Relaxed crystal structures

ThSF2 (Cmcm), relaxed in r2SCAN:
{"group": "Cmcm", "cell": {"a": 4.012, "b": 16.417, "c": 4.039}, "sites": [["Th", "4c", 0, 0.1275, 0.25], ["S", "4c", 0, 0.3046, 0.25], ["F", "4c", 0, 0.9466, 0.25], ["F", "4c", 0, 0.5594, 0.25]]}

ThSF2 (Pmmn), relaxed in r2SCAN:
{"group": "Pmmn", "origin": 2, "cell": {"a": 5.264, "b": 4.118, "c": 6}, "sites": [["Th", "2a", 0.25, 0.25, 0.228], ["S", "2b", 0.25, 0.75, 0.5698], ["F", "4f", 0.5157, 0.25, 0.8924]]}
